Relaxed structures: P4/nmm BaHBr(101) on P-4m2 AlGaAs2(100) [zincblende (110)]

3 cells of BaHBr(101) on 5 of AlGaAs2(100), with [1-1-1] along [02-1]; the film is strained by +0.8% and −3.8% in the plane and +1.2% along its normal. The learned potential PET-MAD placed the film on the substrate, for up to three pairs of terminations. DFT then relaxed up to 6 Å on each side of the interface, with the rest of the substrate held and the rest of the film rigid, and the same atoms of each slab alone.

The interface (30 Al, 60 As, 30 Ba, 30 Br, 30 Ga and 30 H atoms), relaxed in r2SCAN+rVV10:
210
Lattice="-7.9918 5.6719 0 -3.9959 -11.3438 0 0 0 56" pbc="T T F"
As -5.997 -7.261 6.692
As -9.993 -1.589 6.692
As -5.997 -1.589 6.692
As -2.001 -1.589 6.692
As -5.997 4.082 6.692
Ga -7.995 -6.09 7.384
Ga -3.999 -6.09 7.384
Ga -7.995 -0.418 7.384
Ga -3.999 -0.418 7.384
Ga -7.995 5.254 7.384
Al -5.994 -8.497 8.824
Al -9.99 -2.825 8.824
Al -5.994 -2.825 8.824
Al -1.998 -2.825 8.824
Al -5.994 2.846 8.824
As -3.998 -9.912 8.942
As -7.994 -4.241 8.942
As -3.998 -4.24 8.942
As -7.994 1.431 8.942
As -3.998 1.431 8.942
As -5.991 -7.128 10.896
Ga -7.988 -5.69 10.94
Ga -3.992 -5.69 10.94
As -9.987 -1.456 10.896
As -5.991 -1.456 10.896
As -1.995 -1.456 10.896
Ga -7.988 -0.018 10.94
Ga -3.992 -0.018 10.94
As -5.991 4.216 10.896
Ga -7.988 5.654 10.94
As -3.996 -9.923 12.918
Al -5.994 -8.508 12.918
As -7.992 -4.251 12.918
As -3.996 -4.251 12.918
Al -9.99 -2.836 12.918
Al -5.994 -2.836 12.918
Al -1.998 -2.836 12.918
As -7.992 1.421 12.918
As -3.996 1.421 12.918
Al -5.994 2.836 12.918
As -5.994 -7.093 14.916
Ga -7.992 -5.672 14.916
Ga -3.996 -5.672 14.916
As -9.99 -1.421 14.916
As -5.994 -1.421 14.916
As -1.998 -1.421 14.916
Ga -7.992 0 14.916
Ga -3.996 0 14.916
Ga 0 0 14.916
As -5.994 4.251 14.916
As -3.996 -9.923 16.914
Al -5.994 -8.508 16.914
As -7.992 -4.251 16.914
As -3.996 -4.251 16.914
Al -9.99 -2.836 16.914
Al -5.994 -2.836 16.914
Al -1.998 -2.836 16.914
As -7.992 1.421 16.914
As -3.996 1.421 16.914
Al -5.994 2.836 16.914
As -5.994 -7.093 18.912
Ga -7.992 -5.672 18.912
Ga -3.996 -5.672 18.912
As -9.99 -1.421 18.912
As -5.994 -1.421 18.912
As -1.998 -1.421 18.912
Ga -7.992 0 18.912
Ga -3.996 0 18.912
Ga 0 0 18.912
As -5.994 4.251 18.912
As -3.996 -9.923 20.91
Al -5.994 -8.508 20.91
As -7.992 -4.251 20.91
As -3.996 -4.251 20.91
Al -9.99 -2.836 20.91
Al -5.994 -2.836 20.91
Al -1.998 -2.836 20.91
As -7.992 1.421 20.91
As -3.996 1.421 20.91
Al -5.994 2.836 20.91
As -5.994 -7.093 22.908
Ga -7.992 -5.672 22.908
Ga -3.996 -5.672 22.908
As -9.99 -1.421 22.908
As -5.994 -1.421 22.908
As -1.998 -1.421 22.908
Ga -7.992 0 22.908
Ga -3.996 0 22.908
Ga 0 0 22.908
As -5.994 4.251 22.908
As -3.986 -9.946 24.938
Al -6 -8.54 24.878
As -7.979 -4.28 24.917
As -4.006 -4.25 24.891
Al -9.971 -2.859 24.875
Al -6.005 -2.828 24.878
Al -2.017 -2.817 24.923
As -8.018 1.427 24.937
As -4.005 1.4 24.939
Al -6.001 2.818 24.901
Ga -3.988 -5.725 26.844
As -6.027 -1.35 26.829
As -5.99 -7.126 26.866
Ga -8.011 -5.701 26.933
As -9.973 -1.431 26.851
As -2.028 -1.391 26.937
As -5.989 4.209 26.914
Ga -8.022 0.077 27.009
Ga -4.007 0.058 27.026
Ga -7.982 5.629 26.951
Al -6.02 -3.093 28.498
Al -10.016 -3.064 28.646
Al -5.93 -8.751 28.673
As -4.019 -4.386 28.834
Al -2.087 -2.937 28.819
Al -5.966 2.751 28.877
As -8.017 -4.386 28.995
As -3.966 -10.167 29.099
As -8.019 1.382 29.149
As -3.957 1.361 29.161
H -6.003 3.72 30.296
H -2.288 -2.164 30.371
Br -5.758 -1.518 30.38
Br -10.107 -1.484 30.559
Br -5.664 -7.159 30.683
Ba -8.112 3.24 31.739
Ba -8.329 -6.08 31.828
H -6.806 -4.205 31.823
Ba -4.385 -4.343 31.958
Ba -3.955 -9.305 32.344
Ba -3.811 -0.105 32.325
Ba -7.812 -2.087 32.621
H -1.253 -0.213 32.838
H -9.471 -4.034 33.106
H -5.215 -2.128 33.316
Br -6.785 0.871 33.679
Br -6.933 -8.636 33.788
Br -2.887 -6.647 33.936
Br -2.28 -3.009 34.263
Br -6.418 4.502 34.36
Br -6.444 -4.991 34.627
H -3.924 -9.551 35.077
H -3.864 -0.11 35.106
H -7.882 -1.988 35.241
Ba -1.352 -0.237 35.793
Ba -9.381 -4.044 35.861
Ba -5.308 -2.159 35.887
Ba -4.975 -7.426 36.307
Ba -8.971 0.137 36.307
Ba -4.975 2.027 36.307
H -6.433 -9.46 37.061
H -10.428 -1.898 37.061
H -6.433 -0.007 37.061
Br -7.948 -6.506 37.677
Br -3.952 -4.616 37.677
Br -7.948 2.947 37.677
Br -11.457 -4.748 38.388
Br -7.461 -2.858 38.388
Br -3.465 -0.967 38.388
H -4.982 -7.468 39.002
H -8.978 0.094 39.002
H -4.982 1.985 39.002
Ba -6.44 -9.503 39.756
Ba -10.436 -1.94 39.756
Ba -6.44 -0.05 39.756
Ba -6.073 -5.347 40.2
Ba -2.077 -3.457 40.2
Ba -6.073 4.106 40.2
H -7.531 -7.382 40.954
H -3.535 -5.491 40.954
H -7.531 2.071 40.954
Br -9.046 -4.428 41.57
Br -5.05 -2.537 41.57
Br -1.054 -0.647 41.57
Br -4.563 -8.342 42.281
Br -8.559 -0.779 42.281
Br -4.563 1.111 42.281
H -6.08 -5.39 42.895
H -2.084 -3.499 42.895
H -6.08 4.063 42.895
Ba -7.538 -7.424 43.649
Ba -3.542 -5.534 43.649
Ba -7.538 2.029 43.649
Ba -11.167 -5.16 44.093
Ba -7.171 -3.269 44.093
Ba -3.175 -1.378 44.093
H -8.628 -5.29 44.838
H -4.632 -3.4 44.838
H -0.636 -1.509 44.838
Br -10.124 -2.352 45.491
Br -6.128 -0.461 45.491
Br -2.132 1.429 45.491
Br -5.663 -6.234 46.102
Br -1.667 -4.343 46.102
Br -5.663 3.22 46.102
H -11.152 -5.199 46.891
H -7.156 -3.308 46.891
H -3.16 -1.418 46.891
Ba -8.619 -5.348 47.506
Ba -4.623 -3.457 47.506
Ba -0.627 -1.567 47.506
Ba -4.283 -8.647 48.067
Ba -8.279 -1.084 48.067
Ba -4.283 0.806 48.067
H -9.667 -3.26 48.711
H -5.672 -1.369 48.711
H -1.676 0.521 48.711
Br -7.228 -7.691 49.308
Br -3.232 -5.8 49.308
Br -7.228 1.762 49.308

The strained slab of P4/nmm BaHBr(101) alone (30 Ba, 30 Br and 30 H atoms), relaxed in r2SCAN+rVV10:
90
Lattice="-7.9918 5.6719 0 -3.9959 -11.3438 0 0 0 32" pbc="T T F"
Br -5.295 -7.162 6.682
Br -9.291 0.4 6.682
Br -5.295 2.291 6.683
H -10.848 -5.897 7.277
H -6.851 -4.006 7.276
H -2.856 -2.116 7.275
Ba -8.233 -6.212 7.911
Ba -4.237 -4.322 7.911
Ba -8.233 3.241 7.91
Ba -3.904 -9.501 8.468
Ba -7.9 -1.938 8.468
Ba -3.903 -0.048 8.468
H -9.362 -3.971 9.068
H -5.366 -2.08 9.069
H -1.37 -0.189 9.069
Br -6.857 -8.617 9.876
Br -2.861 -6.726 9.875
Br -6.857 0.837 9.875
Br -6.389 -4.94 10.477
Br -2.394 -3.05 10.477
Br -6.389 4.513 10.477
H -3.896 -9.562 11.13
H -7.891 -2 11.13
H -3.896 -0.109 11.13
Ba -9.352 -4.025 11.873
Ba -5.356 -2.135 11.873
Ba -1.361 -0.244 11.872
Ba -4.977 -7.416 12.334
Ba -8.973 0.146 12.334
Ba -4.977 2.037 12.334
H -6.434 -9.451 13.088
H -10.43 -1.888 13.088
H -6.434 0.002 13.088
Br -7.949 -6.497 13.704
Br -3.953 -4.606 13.704
Br -7.949 2.956 13.704
Br -11.458 -4.739 14.415
Br -7.462 -2.848 14.415
Br -3.466 -0.958 14.415
H -4.984 -7.459 15.029
H -8.979 0.104 15.029
H -4.984 1.995 15.029
Ba -6.442 -9.493 15.783
Ba -10.438 -1.931 15.783
Ba -6.442 -0.04 15.783
Ba -6.075 -5.338 16.227
Ba -2.079 -3.447 16.227
Ba -6.075 4.115 16.227
H -7.532 -7.372 16.98
H -3.537 -5.482 16.98
H -7.532 2.081 16.98
Br -9.047 -4.418 17.597
Br -5.052 -2.528 17.597
Br -1.056 -0.637 17.597
Br -4.565 -8.332 18.308
Br -8.56 -0.77 18.308
Br -4.565 1.121 18.308
H -6.082 -5.38 18.922
H -2.086 -3.49 18.922
H -6.082 4.073 18.922
Ba -7.54 -7.415 19.675
Ba -3.544 -5.524 19.675
Ba -7.54 2.038 19.675
Ba -11.169 -5.15 20.119
Ba -7.173 -3.259 20.119
Ba -3.177 -1.369 20.119
H -8.63 -5.281 20.865
H -4.634 -3.39 20.865
H -0.638 -1.499 20.865
Br -10.125 -2.342 21.518
Br -6.129 -0.452 21.518
Br -2.133 1.439 21.518
Br -5.665 -6.224 22.129
Br -1.669 -4.333 22.129
Br -5.665 3.229 22.129
H -11.154 -5.19 22.918
H -7.158 -3.299 22.918
H -3.162 -1.408 22.918
Ba -8.621 -5.338 23.533
Ba -4.625 -3.448 23.533
Ba -0.629 -1.557 23.533
Ba -4.285 -8.637 24.094
Ba -8.28 -1.074 24.094
Ba -4.285 0.816 24.094
H -9.669 -3.25 24.738
H -5.673 -1.36 24.738
H -1.677 0.531 24.738
Br -7.229 -7.681 25.335
Br -3.233 -5.79 25.335
Br -7.229 1.772 25.335

The interface (30 Al, 60 As, 30 Ba, 30 Br, 30 Ga and 30 H atoms), relaxed in r2SCAN+rVV10:
210
Lattice="-7.9918 5.6719 0 -3.9959 -11.3438 0 0 0 56" pbc="T T F"
As -4.005 -10.103 6.557
As -8.001 -4.431 6.557
As -4.005 -4.431 6.557
As -8.001 1.241 6.557
As -4.005 1.241 6.557
Al -6.002 -8.917 7.214
Al -9.998 -3.245 7.214
Al -6.002 -3.245 7.214
Al -2.006 -3.245 7.214
Al -6.002 2.427 7.214
Ga -3.996 -11.322 8.704
Ga -7.992 -5.65 8.704
Ga -3.996 -5.65 8.704
Ga -7.992 0.022 8.704
Ga -3.996 0.022 8.704
As -9.991 -7.084 8.796
As -5.995 -7.084 8.796
As -9.991 -1.412 8.796
As -5.995 -1.412 8.796
As -1.999 -1.412 8.796
As -3.999 -9.939 10.771
Al -5.996 -8.516 10.796
As -7.995 -4.267 10.771
As -3.999 -4.267 10.771
Al -9.992 -2.844 10.796
Al -5.996 -2.844 10.796
Al -2 -2.844 10.796
As -7.995 1.404 10.771
As -3.999 1.405 10.771
Al -5.996 2.828 10.796
As -5.994 -7.093 12.782
Ga -7.992 -5.672 12.782
Ga -3.996 -5.672 12.782
As -9.99 -1.421 12.782
As -5.994 -1.421 12.782
As -1.998 -1.421 12.782
Ga -7.992 0 12.782
Ga -3.996 0 12.782
Ga 0 0 12.782
As -5.994 4.251 12.782
As -3.996 -9.923 14.78
Al -5.994 -8.508 14.78
As -7.992 -4.251 14.78
As -3.996 -4.251 14.78
Al -9.99 -2.836 14.78
Al -5.994 -2.836 14.78
Al -1.998 -2.836 14.78
As -7.992 1.421 14.78
As -3.996 1.421 14.78
Al -5.994 2.836 14.78
As -5.994 -7.093 16.778
Ga -7.992 -5.672 16.778
Ga -3.996 -5.672 16.778
As -9.99 -1.421 16.778
As -5.994 -1.421 16.778
As -1.998 -1.421 16.778
Ga -7.992 0 16.778
Ga -3.996 0 16.778
Ga 0 0 16.778
As -5.994 4.251 16.778
As -3.996 -9.923 18.776
Al -5.994 -8.508 18.776
As -7.992 -4.251 18.776
As -3.996 -4.251 18.776
Al -9.99 -2.836 18.776
Al -5.994 -2.836 18.776
Al -1.998 -2.836 18.776
As -7.992 1.421 18.776
As -3.996 1.421 18.776
Al -5.994 2.836 18.776
As -5.994 -7.093 20.774
Ga -7.992 -5.672 20.774
Ga -3.996 -5.672 20.774
As -9.99 -1.421 20.774
As -5.994 -1.421 20.774
As -1.998 -1.421 20.774
Ga -7.992 0 20.774
Ga -3.996 0 20.774
Ga 0 0 20.774
As -5.994 4.251 20.774
As -3.996 -9.923 22.772
Al -5.994 -8.508 22.772
As -7.992 -4.251 22.772
As -3.996 -4.251 22.772
Al -9.99 -2.836 22.772
Al -5.994 -2.836 22.772
Al -1.998 -2.836 22.772
As -7.992 1.421 22.772
As -3.996 1.421 22.772
Al -5.994 2.836 22.772
Ga -7.989 -5.687 24.747
Ga -4.006 -5.689 24.75
Ga -7.988 -0.033 24.732
Ga -3.97 -0.014 24.742
As -5.998 -7.117 24.809
Ga -11.984 -5.666 24.763
As -9.995 -1.444 24.8
As -5.978 -1.44 24.804
As -1.977 -1.442 24.791
As -5.993 4.241 24.775
As -7.987 -4.259 26.737
As -3.995 -4.21 26.734
As -7.972 1.429 26.717
As -3.955 1.405 26.723
As -4.009 -9.902 26.76
Al -9.978 -2.849 26.841
Al -1.986 -2.825 26.839
Al -5.953 2.814 26.783
Al -5.985 -8.464 26.896
Al -6.016 -2.828 26.859
Ga -7.939 -0.371 28.299
Ga -3.986 -5.986 28.352
Ga -8.017 -5.916 28.511
Ga -4 -0.278 28.479
Ga -8.005 5.411 28.488
As -6.012 4.081 28.829
As -2.005 -1.603 28.941
As -9.965 -1.508 28.927
As -5.962 -7.18 29.039
As -5.989 -1.601 29.007
Br -4.202 1.356 30.389
Br -8.367 -4.361 30.628
Br -3.971 -10.293 30.671
H -3.353 -5.339 31.297
H -7.356 2.128 31.505
H -7.308 -7.262 31.855
Ba -1.812 -3.372 31.961
Ba -9.787 -7.156 32.097
Ba -5.797 -5.34 32.132
Ba -10.21 -2.02 32.316
Ba -6.207 0.064 32.522
Ba -6.238 -9.345 32.72
H -8.787 0.077 33.023
H -4.623 -7.413 33.249
H -4.801 2.043 33.421
Br -3.228 -0.97 33.776
Br -7.193 -2.791 33.853
Br -11.17 -4.715 34.05
Br -3.67 -4.556 34.599
Br -7.761 2.957 34.599
Br -7.635 -6.46 34.743
H -10.152 -1.869 35.172
H -6.178 0.024 35.224
H -6.192 -9.442 35.343
Ba -8.725 0.14 35.931
Ba -4.671 -7.397 35.994
Ba -4.753 2.081 36.039
Ba -9.086 -3.997 36.441
Ba -5.09 -2.107 36.441
Ba -1.094 -0.216 36.441
H -3.632 -9.525 37.194
H -7.628 -1.963 37.194
H -3.632 -0.072 37.194
Br -10.109 -6.807 37.811
Br -6.113 -4.917 37.811
Br -2.117 -3.026 37.811
Br -6.6 -8.565 38.522
Br -2.604 -6.675 38.522
Br -6.6 0.888 38.522
H -9.079 -3.955 39.136
H -5.083 -2.064 39.136
H -1.087 -0.174 39.136
Ba -3.625 -9.483 39.889
Ba -7.621 -1.92 39.889
Ba -3.625 -0.03 39.889
Ba -7.988 -6.076 40.333
Ba -3.992 -4.185 40.333
Ba -7.988 3.377 40.333
H -10.526 -5.932 41.087
H -6.53 -4.041 41.087
H -2.534 -2.151 41.087
Br -5.015 -6.995 41.703
Br -9.011 0.567 41.703
Br -5.015 2.458 41.703
Br -9.498 -3.081 42.414
Br -5.502 -1.191 42.414
Br -1.506 0.7 42.414
H -7.981 -6.033 43.028
H -3.985 -4.143 43.028
H -7.981 3.42 43.028
Ba -10.518 -5.889 43.782
Ba -6.522 -3.999 43.782
Ba -2.526 -2.108 43.782
Ba -6.889 -8.154 44.226
Ba -2.893 -6.264 44.226
Ba -6.889 1.299 44.226
H -5.433 -6.133 44.971
H -9.429 1.43 44.971
H -5.433 3.32 44.971
Br -3.937 -9.071 45.625
Br -7.933 -1.509 45.625
Br -3.937 0.382 45.625
Br -8.398 -5.189 46.235
Br -4.402 -3.299 46.235
Br -8.398 4.264 46.235
H -6.904 -8.115 47.024
H -2.909 -6.224 47.024
H -6.904 1.339 47.024
Ba -5.442 -6.075 47.639
Ba -9.437 1.487 47.639
Ba -5.442 3.378 47.639
Ba -9.778 -2.776 48.2
Ba -5.782 -0.886 48.2
Ba -1.786 1.005 48.2
H -4.393 -8.163 48.844
H -8.389 -0.601 48.844
H -4.393 1.29 48.844
Br -10.829 -5.623 49.441
Br -6.833 -3.732 49.441
Br -2.837 -1.842 49.441
